Relaxed structures from a DFT study of an adlayer of atomic C on Co/Si-terminated CoSi2(110)

They can include metastable forms and reference structures, such as a clean host or a free molecule. Learned potentials proposed many of the starting structures, and made any amorphous part.

A slab (9 C, 30 Co and 60 Si atoms), relaxed in rev-vdW-DF2 with the first 54 atoms held:
99
Lattice="11.3475 0 0 -3.7825 10.6985 0 0 0 22.5" pbc="T T F"
Co 0 0 6
Si 6.935 0.446 6
Si 9.456 1.337 6
Co 5.043 1.783 6
Si 0.63 2.229 6
Si 3.152 3.12 6
Co -1.261 3.566 6
Si 5.674 4.012 6
Si 8.195 4.904 6
Co 3.783 5.349 6
Si -0.63 5.795 6
Si 1.891 6.687 6
Co -2.522 7.132 6
Si 4.413 7.578 6
Si 6.935 8.47 6
Co 2.522 8.915 6
Si -1.891 9.361 6
Si 0.63 10.253 6
Si 1.261 0.446 7.891
Co 8.195 0.892 7.891
Si 3.783 1.337 7.891
Si 6.304 2.229 7.891
Co 1.891 2.675 7.891
Si 8.826 3.12 7.891
Si 0 4.012 7.891
Co 6.935 4.458 7.891
Si 2.522 4.904 7.891
Si 5.043 5.795 7.891
Co 0.63 6.241 7.891
Si 7.565 6.687 7.891
Si -1.261 7.578 7.891
Co 5.674 8.024 7.891
Si 1.261 8.47 7.891
Si 3.782 9.361 7.891
Co -0.63 9.807 7.891
Si 6.304 10.253 7.891
Co 0 0 9.783
Si 6.935 0.446 9.783
Si 9.456 1.337 9.783
Co 5.043 1.783 9.783
Si 0.63 2.229 9.783
Si 3.152 3.12 9.783
Co -1.261 3.566 9.783
Si 5.674 4.012 9.783
Si 8.195 4.904 9.783
Co 3.783 5.349 9.783
Si -0.63 5.795 9.783
Si 1.891 6.687 9.783
Co -2.522 7.132 9.783
Si 4.413 7.578 9.783
Si 6.935 8.47 9.783
Co 2.522 8.915 9.783
Si -1.891 9.361 9.783
Si 0.63 10.253 9.783
Si 8.695 3.034 11.424
Si 3.863 9.394 11.523
Si 1.36 0.508 11.582
Co 6.955 4.433 11.615
Si 5.041 5.833 11.605
Si 7.561 6.674 11.591
Si -1.236 7.612 11.586
Si 1.2 8.358 11.566
Si 3.804 1.489 11.719
Si 6.26 2.243 11.685
Co 1.858 2.755 11.697
Si -0.174 3.909 11.737
Si 2.505 4.978 11.664
Co 5.677 8.014 11.736
Si 6.456 10.195 11.717
Co 0.501 6.126 11.765
Co -0.514 9.905 11.851
Co 8.275 0.879 11.982
C -1.016 5.013 13.322
C 3.575 10.084 13.279
Co 9.679 3.009 13.377
Si 8.38 4.718 13.426
Co -2.362 6.844 13.445
Si 0.496 2.113 13.523
Co -3.311 10.39 13.473
Si 5.941 4.74 13.598
Co 3.765 5.686 13.562
Si 1.625 6.681 13.639
Co 1.963 8.907 13.605
Co 5.003 2.305 13.681
Si 2.812 3.461 13.681
Si -1.402 8.89 13.679
Si 4.645 8.579 13.768
Si 9.914 0.629 13.949
Si 6.826 1.067 13.894
Si 4.068 0.391 14.006
C 3.245 7.437 14.001
C 8.512 1.764 14.077
Si 6.756 7.559 14.066
C 8.228 8.602 14.067
C 4.44 4.009 14.245
C 0.283 9.275 14.218
C 7.236 5.813 14.47
C 1.261 3.394 14.626
Si 0.371 4.97 14.593

A slab (10 C, 30 Co and 60 Si atoms), relaxed in rev-vdW-DF2 with the first 54 atoms held:
100
Lattice="11.3475 0 0 -3.7825 10.6985 0 0 0 22.5" pbc="T T F"
Co 0 0 6
Si 6.935 0.446 6
Si 9.456 1.337 6
Co 5.043 1.783 6
Si 0.63 2.229 6
Si 3.152 3.12 6
Co -1.261 3.566 6
Si 5.674 4.012 6
Si 8.195 4.904 6
Co 3.783 5.349 6
Si -0.63 5.795 6
Si 1.891 6.687 6
Co -2.522 7.132 6
Si 4.413 7.578 6
Si 6.935 8.47 6
Co 2.522 8.915 6
Si -1.891 9.361 6
Si 0.63 10.253 6
Si 1.261 0.446 7.891
Co 8.195 0.892 7.891
Si 3.783 1.337 7.891
Si 6.304 2.229 7.891
Co 1.891 2.675 7.891
Si 8.826 3.12 7.891
Si 0 4.012 7.891
Co 6.935 4.458 7.891
Si 2.522 4.904 7.891
Si 5.043 5.795 7.891
Co 0.63 6.241 7.891
Si 7.565 6.687 7.891
Si -1.261 7.578 7.891
Co 5.674 8.024 7.891
Si 1.261 8.47 7.891
Si 3.782 9.361 7.891
Co -0.63 9.807 7.891
Si 6.304 10.253 7.891
Co 0 0 9.783
Si 6.935 0.446 9.783
Si 9.456 1.337 9.783
Co 5.043 1.783 9.783
Si 0.63 2.229 9.783
Si 3.152 3.12 9.783
Co -1.261 3.566 9.783
Si 5.674 4.012 9.783
Si 8.195 4.904 9.783
Co 3.783 5.349 9.783
Si -0.63 5.795 9.783
Si 1.891 6.687 9.783
Co -2.522 7.132 9.783
Si 4.413 7.578 9.783
Si 6.935 8.47 9.783
Co 2.522 8.915 9.783
Si -1.891 9.361 9.783
Si 0.63 10.253 9.783
Si 8.561 2.992 11.396
Si 3.764 1.312 11.535
Si 0.142 3.855 11.612
Si 2.471 4.848 11.598
Co 0.515 6.101 11.629
Si -1.237 7.527 11.597
Si 1.278 8.255 11.606
Si 1.405 0.266 11.684
Si 6.115 2.454 11.672
Co 6.983 4.592 11.702
Si 5.029 5.884 11.651
Si 7.583 6.754 11.67
Co -0.436 9.736 11.678
Co 1.941 2.555 11.791
Co 5.675 8.21 11.784
Si 3.695 9.348 11.815
Si 6.304 10.428 11.793
Co 7.873 0.909 11.859
Co 9.626 4.524 12.582
C 2.91 10.576 13.173
Si 4.843 0.193 13.333
C 10.432 0.831 13.364
Co 4.635 2.402 13.422
Si 0.643 1.845 13.541
Si 9.219 2.133 13.517
Co 3.592 5.397 13.472
Co -2.267 6.871 13.519
Si 4.492 7.571 13.617
Co 2.254 8.641 13.626
Si -1.314 9.076 13.594
Si 1.268 6.372 13.655
Si 6.942 7.918 13.742
Co -3.362 10.231 13.708
C 0.423 9.329 13.908
Si 6.726 1.593 13.976
Si 2.632 3.432 14.023
C 2.868 6.984 14.147
C -2.821 8.518 14.322
C 4.423 3.973 14.439
Si 7.901 4.263 14.406
C 9.466 5.217 14.408
Si -0.114 4.739 14.574
Si 5.778 5.241 14.621
C 0.933 3.245 14.723
C 8.017 2.505 14.826
C 5.789 7.04 14.81

A slab (10 C, 30 Co and 60 Si atoms), relaxed in rev-vdW-DF2 with the first 54 atoms held:
100
Lattice="11.3475 0 0 -3.7825 10.6985 0 0 0 22.5" pbc="T T F"
Co 0 0 6
Si 6.935 0.446 6
Si 9.456 1.337 6
Co 5.043 1.783 6
Si 0.63 2.229 6
Si 3.152 3.12 6
Co -1.261 3.566 6
Si 5.674 4.012 6
Si 8.195 4.904 6
Co 3.783 5.349 6
Si -0.63 5.795 6
Si 1.891 6.687 6
Co -2.522 7.132 6
Si 4.413 7.578 6
Si 6.935 8.47 6
Co 2.522 8.915 6
Si -1.891 9.361 6
Si 0.63 10.253 6
Si 1.261 0.446 7.891
Co 8.195 0.892 7.891
Si 3.783 1.337 7.891
Si 6.304 2.229 7.891
Co 1.891 2.675 7.891
Si 8.826 3.12 7.891
Si 0 4.012 7.891
Co 6.935 4.458 7.891
Si 2.522 4.904 7.891
Si 5.043 5.795 7.891
Co 0.63 6.241 7.891
Si 7.565 6.687 7.891
Si -1.261 7.578 7.891
Co 5.674 8.024 7.891
Si 1.261 8.47 7.891
Si 3.782 9.361 7.891
Co -0.63 9.807 7.891
Si 6.304 10.253 7.891
Co 0 0 9.783
Si 6.935 0.446 9.783
Si 9.456 1.337 9.783
Co 5.043 1.783 9.783
Si 0.63 2.229 9.783
Si 3.152 3.12 9.783
Co -1.261 3.566 9.783
Si 5.674 4.012 9.783
Si 8.195 4.904 9.783
Co 3.783 5.349 9.783
Si -0.63 5.795 9.783
Si 1.891 6.687 9.783
Co -2.522 7.132 9.783
Si 4.413 7.578 9.783
Si 6.935 8.47 9.783
Co 2.522 8.915 9.783
Si -1.891 9.361 9.783
Si 0.63 10.253 9.783
Si 8.61 2.988 11.454
Si 0.222 3.998 11.475
Si 5.092 5.805 11.528
Si -1.265 7.572 11.545
Si 1.238 8.419 11.534
Si 3.754 1.269 11.576
Si 7.556 6.741 11.575
Si 1.302 0.475 11.655
Si 6.1 2.425 11.748
Co 7.006 4.566 11.709
Si 2.533 5.031 11.709
Co 0.541 6.233 11.671
Si 3.749 9.365 11.68
Si 6.256 10.271 11.657
Co 8.051 0.857 11.783
Co 2.025 2.701 11.841
Co 5.668 8.027 11.945
Co -0.61 9.732 11.876
Co 9.852 4.146 12.834
C 6.984 0.035 13.093
Co -2.258 6.428 13.216
Co -3.648 10.361 13.399
Co 4.488 2.236 13.502
Co 3.835 5.755 13.478
Co 2.276 9.182 13.509
Si 9.148 1.909 13.609
Si 0.433 2.702 13.569
Si 4.3 0.06 13.748
Si 6.102 5.061 13.799
Si 0.877 7.089 13.771
Si 4.255 8.079 13.788
Si -1.625 8.563 13.787
C 10.797 1.176 13.895
Si 2.722 3.748 13.882
C 2.666 7.194 13.906
Si 7.358 7.73 13.887
C 0.175 8.96 13.887
C 4.57 4.051 13.966
C 5.705 6.991 14.046
Si 6.515 1.538 14.108
C -1.794 5.098 14.562
C -3.119 9.127 14.648
Si 8.033 4.145 14.763
Si 0.011 5.16 14.772
C 7.911 2.353 14.882
C 1.19 3.798 14.856

A slab (11 C, 30 Co and 60 Si atoms), relaxed in rev-vdW-DF2 with the first 54 atoms held:
101
Lattice="11.3475 0 0 -3.7825 10.6985 0 0 0 22.5" pbc="T T F"
Co 0 0 6
Si 6.935 0.446 6
Si 9.456 1.337 6
Co 5.043 1.783 6
Si 0.63 2.229 6
Si 3.152 3.12 6
Co -1.261 3.566 6
Si 5.674 4.012 6
Si 8.195 4.904 6
Co 3.783 5.349 6
Si -0.63 5.795 6
Si 1.891 6.687 6
Co -2.522 7.132 6
Si 4.413 7.578 6
Si 6.935 8.47 6
Co 2.522 8.915 6
Si -1.891 9.361 6
Si 0.63 10.253 6
Si 1.261 0.446 7.891
Co 8.195 0.892 7.891
Si 3.783 1.337 7.891
Si 6.304 2.229 7.891
Co 1.891 2.675 7.891
Si 8.826 3.12 7.891
Si 0 4.012 7.891
Co 6.935 4.458 7.891
Si 2.522 4.904 7.891
Si 5.043 5.795 7.891
Co 0.63 6.241 7.891
Si 7.565 6.687 7.891
Si -1.261 7.578 7.891
Co 5.674 8.024 7.891
Si 1.261 8.47 7.891
Si 3.782 9.361 7.891
Co -0.63 9.807 7.891
Si 6.304 10.253 7.891
Co 0 0 9.783
Si 6.935 0.446 9.783
Si 9.456 1.337 9.783
Co 5.043 1.783 9.783
Si 0.63 2.229 9.783
Si 3.152 3.12 9.783
Co -1.261 3.566 9.783
Si 5.674 4.012 9.783
Si 8.195 4.904 9.783
Co 3.783 5.349 9.783
Si -0.63 5.795 9.783
Si 1.891 6.687 9.783
Co -2.522 7.132 9.783
Si 4.413 7.578 9.783
Si 6.935 8.47 9.783
Co 2.522 8.915 9.783
Si -1.891 9.361 9.783
Si 0.63 10.253 9.783
Si -1.194 7.648 11.527
Si 3.709 1.347 11.57
Si 8.787 3.107 11.603
Si -0.024 4.063 11.592
Si 2.449 4.904 11.577
Co 0.611 6.263 11.641
Si 3.858 9.293 11.635
Co -0.629 9.851 11.637
Si 6.303 10.246 11.639
Si 1.253 0.364 11.675
Co 8.16 0.876 11.704
Si 6.234 2.286 11.658
Si 5.072 5.838 11.664
Co 5.793 8.041 11.703
Si 1.247 8.505 11.652
Co 6.903 4.42 11.829
Si 7.744 6.637 11.786
Co 1.828 2.624 11.855
C 3.412 10.596 12.981
Co 7.77 9.659 13.315
Co -1.341 3.84 13.39
Co -1.705 6.551 13.355
Si 0.291 2.208 13.514
Co 3.393 5.621 13.521
Co 2.476 9.103 13.488
Si 9.191 1.558 13.654
Co 3.965 2.126 13.67
Si 1.501 6.951 13.655
Si 0.334 10.098 13.664
C 10.791 0.525 13.766
Si 2.205 3.757 13.849
Si 5.103 7.458 13.764
Si 5.758 4.77 13.936
C 4.095 3.922 14.022
C 3.263 7.484 13.985
Si 6.586 0.941 14.375
Si 7.853 3.707 14.408
C -2.718 8.216 14.397
C 4.806 0.837 14.606
C 0.462 3.719 14.623
C -0.002 6.834 14.74
Si -0.941 8.416 14.702
C 6.092 6.352 14.821
Si 7.838 6.64 14.829
C 7.911 1.987 14.937
C 8.988 5.125 14.87
Si -0.545 5.155 15.184

A slab (11 C, 30 Co and 60 Si atoms), relaxed in rev-vdW-DF2 with the first 54 atoms held:
101
Lattice="11.3475 0 0 -3.7825 10.6985 0 0 0 22.5" pbc="T T F"
Co 0 0 6
Si 6.935 0.446 6
Si 9.456 1.337 6
Co 5.043 1.783 6
Si 0.63 2.229 6
Si 3.152 3.12 6
Co -1.261 3.566 6
Si 5.674 4.012 6
Si 8.195 4.904 6
Co 3.783 5.349 6
Si -0.63 5.795 6
Si 1.891 6.687 6
Co -2.522 7.132 6
Si 4.413 7.578 6
Si 6.935 8.47 6
Co 2.522 8.915 6
Si -1.891 9.361 6
Si 0.63 10.253 6
Si 1.261 0.446 7.891
Co 8.195 0.892 7.891
Si 3.783 1.337 7.891
Si 6.304 2.229 7.891
Co 1.891 2.675 7.891
Si 8.826 3.12 7.891
Si 0 4.012 7.891
Co 6.935 4.458 7.891
Si 2.522 4.904 7.891
Si 5.043 5.795 7.891
Co 0.63 6.241 7.891
Si 7.565 6.687 7.891
Si -1.261 7.578 7.891
Co 5.674 8.024 7.891
Si 1.261 8.47 7.891
Si 3.782 9.361 7.891
Co -0.63 9.807 7.891
Si 6.304 10.253 7.891
Co 0 0 9.783
Si 6.935 0.446 9.783
Si 9.456 1.337 9.783
Co 5.043 1.783 9.783
Si 0.63 2.229 9.783
Si 3.152 3.12 9.783
Co -1.261 3.566 9.783
Si 5.674 4.012 9.783
Si 8.195 4.904 9.783
Co 3.783 5.349 9.783
Si -0.63 5.795 9.783
Si 1.891 6.687 9.783
Co -2.522 7.132 9.783
Si 4.413 7.578 9.783
Si 6.935 8.47 9.783
Co 2.522 8.915 9.783
Si -1.891 9.361 9.783
Si 0.63 10.253 9.783
Si 8.611 2.972 11.429
Si 0.241 4.029 11.45
Si 5.097 5.751 11.514
Si 7.487 6.7 11.506
Si 1.211 8.449 11.521
Si 1.303 0.515 11.637
Si 3.738 1.306 11.568
Si -1.289 7.593 11.57
Si 3.804 9.379 11.585
Si 2.517 5.111 11.688
Co 0.518 6.274 11.7
Si 6.306 10.225 11.674
Si 6.15 2.352 11.778
Co 2.037 2.777 11.818
Co 6.995 4.52 11.751
Co 8.099 0.845 11.851
Co 5.588 7.96 11.856
Co -0.636 9.769 11.907
Co 9.861 4.172 12.764
Co 8.978 6.387 13.152
Co 3.847 5.989 13.391
C 3.716 10.139 13.367
Co -3.564 10.351 13.415
Si 9.314 1.99 13.548
Co 4.358 2.313 13.482
Co 1.775 9.438 13.515
Si 0.513 2.749 13.565
Si 7.217 7.756 13.732
Si 6.039 5.072 13.831
Si 0.922 7.203 13.784
C -0.421 1.192 13.863
Si 2.675 3.967 13.855
C 5.546 7.088 13.937
Si -1.757 8.367 13.939
Si 4.255 8.412 13.89
Si 3.521 0.159 13.992
Si 6.982 1.098 14.041
C 4.471 4.183 14.014
C 2.657 7.608 13.986
C -0.068 8.99 13.971
C 5.236 0.747 14.091
C 9.516 5.091 14.48
Si 8.005 4.085 14.714
Si -0.022 5.228 14.677
C 8.092 9.044 14.666
C 8.038 2.288 14.846
C 1.174 3.894 14.856

A slab (11 C, 30 Co and 60 Si atoms), relaxed in rev-vdW-DF2 with the first 54 atoms held:
101
Lattice="11.3475 0 0 -3.7825 10.6985 0 0 0 22.5" pbc="T T F"
Co 0 0 6
Si 6.935 0.446 6
Si 9.456 1.337 6
Co 5.043 1.783 6
Si 0.63 2.229 6
Si 3.152 3.12 6
Co -1.261 3.566 6
Si 5.674 4.012 6
Si 8.195 4.904 6
Co 3.783 5.349 6
Si -0.63 5.795 6
Si 1.891 6.687 6
Co -2.522 7.132 6
Si 4.413 7.578 6
Si 6.935 8.47 6
Co 2.522 8.915 6
Si -1.891 9.361 6
Si 0.63 10.253 6
Si 1.261 0.446 7.891
Co 8.195 0.892 7.891
Si 3.783 1.337 7.891
Si 6.304 2.229 7.891
Co 1.891 2.675 7.891
Si 8.826 3.12 7.891
Si 0 4.012 7.891
Co 6.935 4.458 7.891
Si 2.522 4.904 7.891
Si 5.043 5.795 7.891
Co 0.63 6.241 7.891
Si 7.565 6.687 7.891
Si -1.261 7.578 7.891
Co 5.674 8.024 7.891
Si 1.261 8.47 7.891
Si 3.782 9.361 7.891
Co -0.63 9.807 7.891
Si 6.304 10.253 7.891
Co 0 0 9.783
Si 6.935 0.446 9.783
Si 9.456 1.337 9.783
Co 5.043 1.783 9.783
Si 0.63 2.229 9.783
Si 3.152 3.12 9.783
Co -1.261 3.566 9.783
Si 5.674 4.012 9.783
Si 8.195 4.904 9.783
Co 3.783 5.349 9.783
Si -0.63 5.795 9.783
Si 1.891 6.687 9.783
Co -2.522 7.132 9.783
Si 4.413 7.578 9.783
Si 6.935 8.47 9.783
Co 2.522 8.915 9.783
Si -1.891 9.361 9.783
Si 0.63 10.253 9.783
Si 1.343 0.528 11.497
Si 8.693 3.006 11.482
Si 0.234 4.022 11.468
Si 5.088 5.783 11.521
Si 7.506 6.661 11.519
Si -1.268 7.601 11.549
Si 1.184 8.448 11.549
Si 6.35 2.252 11.585
Si 3.784 9.396 11.565
Si 6.306 10.207 11.613
Si 3.865 1.373 11.679
Si 2.516 5.103 11.688
Co 8.227 0.841 11.809
Co 2.025 2.72 11.836
Co 6.932 4.482 11.803
Co 0.507 6.261 11.756
Co 5.61 8.012 11.869
Co -0.654 9.873 11.88
Co -1.433 4.137 12.872
Co 8.984 6.393 13.194
Co 4.966 2.575 13.278
C 3.583 10.232 13.28
Co 3.853 6.048 13.38
Co 1.643 9.509 13.459
Si 9.322 1.876 13.621
Si 0.476 2.729 13.589
Co 1.106 0.275 13.683
Si 7.234 7.818 13.673
Si -1.649 8.448 13.739
Si 2.723 3.929 13.811
Si 6.046 5.153 13.919
C 5.537 7.199 13.942
C 2.662 7.612 13.939
Si 4.208 8.51 13.868
C 10.93 1.114 13.981
Si 6.766 1.156 14.015
C 4.965 0.836 14.075
C 4.481 4.276 14.066
Si 0.919 7.263 14.08
C -3.214 9.315 14.118
Si -0.379 10.637 14.278
C 9.525 5.099 14.545
C 0.002 8.822 14.486
Si 8.015 4.065 14.72
Si 0.007 5.188 14.653
C 7.97 2.247 14.817
C 1.225 3.864 14.84

A slab (12 C, 30 Co and 60 Si atoms), relaxed in rev-vdW-DF2 with the first 54 atoms held:
102
Lattice="11.3475 0 0 -3.7825 10.6985 0 0 0 22.5" pbc="T T F"
Co 0 0 6
Si 6.935 0.446 6
Si 9.456 1.337 6
Co 5.043 1.783 6
Si 0.63 2.229 6
Si 3.152 3.12 6
Co -1.261 3.566 6
Si 5.674 4.012 6
Si 8.195 4.904 6
Co 3.783 5.349 6
Si -0.63 5.795 6
Si 1.891 6.687 6
Co -2.522 7.132 6
Si 4.413 7.578 6
Si 6.935 8.47 6
Co 2.522 8.915 6
Si -1.891 9.361 6
Si 0.63 10.253 6
Si 1.261 0.446 7.891
Co 8.195 0.892 7.891
Si 3.783 1.337 7.891
Si 6.304 2.229 7.891
Co 1.891 2.675 7.891
Si 8.826 3.12 7.891
Si 0 4.012 7.891
Co 6.935 4.458 7.891
Si 2.522 4.904 7.891
Si 5.043 5.795 7.891
Co 0.63 6.241 7.891
Si 7.565 6.687 7.891
Si -1.261 7.578 7.891
Co 5.674 8.024 7.891
Si 1.261 8.47 7.891
Si 3.782 9.361 7.891
Co -0.63 9.807 7.891
Si 6.304 10.253 7.891
Co 0 0 9.783
Si 6.935 0.446 9.783
Si 9.456 1.337 9.783
Co 5.043 1.783 9.783
Si 0.63 2.229 9.783
Si 3.152 3.12 9.783
Co -1.261 3.566 9.783
Si 5.674 4.012 9.783
Si 8.195 4.904 9.783
Co 3.783 5.349 9.783
Si -0.63 5.795 9.783
Si 1.891 6.687 9.783
Co -2.522 7.132 9.783
Si 4.413 7.578 9.783
Si 6.935 8.47 9.783
Co 2.522 8.915 9.783
Si -1.891 9.361 9.783
Si 0.63 10.253 9.783
Si 8.642 2.985 11.445
Si 0.124 4.117 11.491
Si -1.155 7.687 11.521
Si 1.255 0.454 11.644
Si 5.041 5.807 11.631
Co 0.642 6.311 11.646
Si 3.941 9.273 11.641
Co 8.181 0.814 11.705
Si 3.764 1.403 11.714
Si 6.235 2.251 11.667
Co 1.853 2.707 11.715
Si 2.526 5.001 11.677
Si 1.317 8.56 11.675
Co -0.585 9.919 11.707
Si 6.362 10.211 11.669
Si 7.931 6.492 11.75
Co 6.897 4.433 11.877
Co 6.034 7.937 11.968
Co 9.747 4.11 12.926
C 3.082 2.689 13.058
C 3.519 10.656 13.053
Co -1.625 6.527 13.408
Co 4.885 2.556 13.537
Co 3.59 5.753 13.509
Co -3.557 10.275 13.469
Si 9.24 1.851 13.569
Si 0.295 2.902 13.586
Si 1.457 7.023 13.628
Co 2.705 9.117 13.57
Si 0.603 10.156 13.622
C -0.365 1.177 13.806
Si 4.686 7.924 13.788
Si 7.84 7.673 13.913
Si 5.949 5.169 13.953
C 6.197 7.04 14.227
C 3.078 7.331 14.324
Si 6.74 1.07 14.439
Si 2.71 3.877 14.445
C 4.925 0.996 14.472
Si 7.896 3.978 14.536
C 4.484 4.251 14.527
Si -0.912 8.6 14.463
C -2.646 9.122 14.543
C 9.336 5.063 14.624
C -0.04 6.987 14.718
C 8.007 2.211 14.912
C 0.988 3.951 14.938
Si -0.295 5.229 15.143

A slab (30 Co and 60 Si atoms), relaxed in rev-vdW-DF2 with the first 54 atoms held:
90
Lattice="11.3475 0 0 -3.7825 10.6985 0 0 0 22.5" pbc="T T F"
Co 0 0 6
Si 6.935 0.446 6
Si 9.456 1.337 6
Co 5.043 1.783 6
Si 0.63 2.229 6
Si 3.152 3.12 6
Co -1.261 3.566 6
Si 5.674 4.012 6
Si 8.195 4.904 6
Co 3.783 5.349 6
Si -0.63 5.795 6
Si 1.891 6.687 6
Co -2.522 7.132 6
Si 4.413 7.578 6
Si 6.935 8.47 6
Co 2.522 8.915 6
Si -1.891 9.361 6
Si 0.63 10.253 6
Si 1.261 0.446 7.891
Co 8.195 0.892 7.891
Si 3.783 1.337 7.891
Si 6.304 2.229 7.891
Co 1.891 2.675 7.891
Si 8.826 3.12 7.891
Si 0 4.012 7.891
Co 6.935 4.458 7.891
Si 2.522 4.904 7.891
Si 5.043 5.795 7.891
Co 0.63 6.241 7.891
Si 7.565 6.687 7.891
Si -1.261 7.578 7.891
Co 5.674 8.024 7.891
Si 1.261 8.47 7.891
Si 3.782 9.361 7.891
Co -0.63 9.807 7.891
Si 6.304 10.253 7.891
Co 0 0 9.783
Si 6.935 0.446 9.783
Si 9.456 1.337 9.783
Co 5.043 1.783 9.783
Si 0.63 2.229 9.783
Si 3.152 3.12 9.783
Co -1.261 3.566 9.783
Si 5.674 4.012 9.783
Si 8.195 4.904 9.783
Co 3.783 5.349 9.783
Si -0.63 5.795 9.783
Si 1.891 6.687 9.783
Co -2.522 7.132 9.783
Si 4.413 7.578 9.783
Si 6.935 8.47 9.783
Co 2.522 8.915 9.783
Si -1.891 9.361 9.783
Si 0.63 10.253 9.783
Co 1.891 2.675 11.614
Co 0.63 6.241 11.613
Co -0.63 9.806 11.614
Si 1.26 0.446 11.694
Co 8.196 0.891 11.679
Si 3.784 1.337 11.695
Si 6.29 2.224 11.693
Si 8.84 3.124 11.693
Si -0.002 4.012 11.695
Co 6.934 4.458 11.679
Si 2.523 4.904 11.695
Si 5.028 5.792 11.693
Si 7.579 6.691 11.693
Si -1.263 7.578 11.695
Co 5.674 8.024 11.677
Si 1.263 8.47 11.695
Si 3.768 9.357 11.693
Si 6.319 10.256 11.693
Si 6.874 0.426 13.502
Si 9.517 1.356 13.502
Si 5.611 3.993 13.501
Si 8.257 4.923 13.501
Si 4.355 7.56 13.504
Si 6.992 8.487 13.504
Co 0.022 0.006 13.566
Co 5.022 1.776 13.566
Si 0.689 2.251 13.559
Si 3.094 3.099 13.559
Co -1.24 3.573 13.565
Co 3.761 5.343 13.566
Si -0.57 5.818 13.561
Si 1.831 6.664 13.56
Co -2.501 7.14 13.566
Co 2.501 8.908 13.565
Si -1.832 9.383 13.56
Si 0.571 10.23 13.56
